Relaxed surfaces of AgGeAsS (R3m)

Miller indices refer to the conventional cell with roughly a = 3.9 Å, c = 20.5 Å. A slab's termination, or an adsorbate's site, needn't be the most stable one. Unless it was free, the lattice is the bulk crystal's, which may come from another functional.

A (0001) slab (2 Ag, 2 As, 2 Ge and 2 S atoms), relaxed in RPBE with the first 4 atoms held:
8
Lattice="4.0932 0 0 -2.0466 3.5448 0 0 0 25.5383" pbc="T T F"
Ag 0 0 6.416
S 2.047 1.182 6.874
Ge 2.047 1.182 9.162
As 0 2.363 10.213
Ag 0 2.363 12.871
S 0 0 13.716
Ge 0 0 15.985
As 2.047 1.182 17.047

A (0001) slab (2 Ag, 2 As, 2 Ge and 2 S atoms), relaxed in RPBE with the first 4 atoms held:
8
Lattice="4.0932 0 0 -2.0466 3.5448 0 0 0 25.5383" pbc="T T F"
As 2.047 1.182 5.891
Ge 0 0 6.96
S 0 0 9.221
Ag 0 2.363 10.213
As 0 2.363 12.817
Ge 2.047 1.182 13.837
S 2.047 1.182 16.125
Ag 0 0 16.576

A (0001) slab with CO2H added as an adsorbate (6 Ag, 6 As, 1 C, 6 Ge, 1 H, 2 O and 6 S atoms), relaxed in RPBE with the first 12 atoms held:
28
Lattice="0 7.0897 0 -6.1398 3.5448 0 0 0 25.5383" pbc="T T F"
Ag 0 0 6.416
Ag -2.047 3.545 6.416
Ag -4.093 7.09 6.416
S -2.047 1.182 6.874
S -4.093 4.726 6.874
S 0 4.726 6.874
Ge -2.047 1.182 9.162
Ge -4.093 4.726 9.162
Ge 0 4.726 9.162
As -4.093 2.363 10.213
As 0 2.363 10.213
As -2.047 5.908 10.213
Ag -0.004 2.315 12.822
Ag -4.075 2.38 12.824
Ag -2.073 5.926 12.824
S -2.034 3.549 13.798
S -4.115 7.094 13.799
S -0.005 7.068 13.825
Ge -0.008 0.162 16.05
Ge -2.213 3.445 16.014
Ge -3.946 6.992 16.016
As -0.008 4.718 16.734
As -4.079 4.722 17.184
As -2.078 8.269 17.183
C 0 4.572 18.772
O -0.048 5.804 19.353
O -6.095 7.07 19.381
H -0.037 5.661 20.325

A (0001) slab with CO2H added as an adsorbate (6 Ag, 6 As, 1 C, 6 Ge, 1 H, 2 O and 6 S atoms), relaxed in RPBE with the first 12 atoms held:
28
Lattice="0 7.0897 0 -6.1398 3.5448 0 0 0 25.5383" pbc="T T F"
As -2.047 1.182 5.891
As -4.093 4.726 5.891
As 0 4.726 5.891
Ge 0 0 6.96
Ge -2.047 3.545 6.96
Ge -4.093 7.09 6.96
S 0 0 9.221
S -2.047 3.545 9.221
S -4.093 7.09 9.221
Ag -4.093 2.363 10.213
Ag 0 2.363 10.213
Ag -2.047 5.908 10.213
As -6.139 5.913 12.838
As -2.056 5.899 12.832
As -4.084 9.445 12.832
Ge -4.121 4.697 13.894
Ge 0 4.753 13.865
Ge -2.018 8.242 13.892
S -4.261 4.619 16.144
S 0 4.78 16.133
S -1.874 8.161 16.14
Ag -2.098 3.511 16.471
Ag -4.04 7.062 16.468
Ag -6.133 10.368 17.59
O -0.018 1.941 19.605
C -6.129 4.109 19.562
H -0.014 2.197 20.556
O -6.106 10.523 20.573

A (0001) slab with CO2H added as an adsorbate (6 Ag, 6 As, 1 C, 6 Ge, 1 H, 2 O and 6 S atoms), relaxed in RPBE with the first 12 atoms held:
28
Lattice="0 7.0897 0 -6.1398 3.5448 0 0 0 25.5383" pbc="T T F"
As -2.047 1.182 5.891
As -4.093 4.726 5.891
As 0 4.726 5.891
Ge 0 0 6.96
Ge -2.047 3.545 6.96
Ge -4.093 7.09 6.96
S 0 0 9.221
S -2.047 3.545 9.221
S -4.093 7.09 9.221
Ag -4.093 2.363 10.213
Ag 0 2.363 10.213
Ag -2.047 5.908 10.213
As -2.027 5.912 12.822
As -4.089 9.431 12.823
As -0.026 2.376 12.863
Ge -4.09 4.723 13.822
Ge -2.065 8.239 13.917
Ge -6.123 8.3 13.917
S -4.091 4.722 16.042
S -2.114 8.16 16.169
S -6.08 8.38 16.169
Ag -1.984 3.506 16.439
Ag -6.094 3.634 17.157
Ag -4.152 7 17.157
O -5.904 4.434 19.262
O -4.76 6.433 19.26
C -5.367 5.454 19.792
H -5.446 5.501 20.902

A (0001) slab with CO2H added as an adsorbate (6 Ag, 6 As, 1 C, 6 Ge, 1 H, 2 O and 6 S atoms), relaxed in RPBE with the first 12 atoms held:
28
Lattice="0 7.0897 0 -6.1398 3.5448 0 0 0 25.5383" pbc="T T F"
Ag 0 0 6.416
Ag -2.047 3.545 6.416
Ag -4.093 7.09 6.416
S -2.047 1.182 6.874
S -4.093 4.726 6.874
S 0 4.726 6.874
Ge -2.047 1.182 9.162
Ge -4.093 4.726 9.162
Ge 0 4.726 9.162
As -4.093 2.363 10.213
As 0 2.363 10.213
As -2.047 5.908 10.213
Ag -0.051 2.402 12.828
Ag -2.005 5.932 12.812
Ag -4.085 9.389 12.828
S -6.114 3.56 13.784
S -2.08 3.572 13.833
S -4.086 7.047 13.833
Ge -1.844 3.458 16.049
Ge -0.123 7.018 16.008
Ge -4.068 7.309 16.049
As -4.086 4.731 16.718
As -2.006 1.205 17.195
As -6.1 8.295 17.195
O -4.483 4.501 18.594
O -2.583 5.598 19.246
C -3.618 5.001 19.487
H -3.982 4.79 20.513

A (0001) slab (6 Ag, 6 As, 6 Ge and 6 S atoms), relaxed in RPBE with the first 12 atoms held:
24
Lattice="0 7.0897 0 -6.1398 3.5448 0 0 0 25.5383" pbc="T T F"
As -2.047 1.182 5.891
As -4.093 4.726 5.891
As 0 4.726 5.891
Ge 0 0 6.96
Ge -2.047 3.545 6.96
Ge -4.093 7.09 6.96
S 0 0 9.221
S -2.047 3.545 9.221
S -4.093 7.09 9.221
Ag -4.093 2.363 10.213
Ag 0 2.363 10.213
Ag -2.047 5.908 10.213
As -4.092 2.363 12.795
As -2.046 5.908 12.795
As -6.139 5.908 12.873
Ge -4.052 4.703 13.868
Ge -2.086 8.248 13.868
Ge -6.139 8.317 13.868
S -3.794 4.554 16.149
S -2.343 8.099 16.149
S -6.139 8.615 16.149
Ag -1.525 3.244 16.582
Ag -6.139 4.145 16.581
Ag -4.612 6.789 16.581
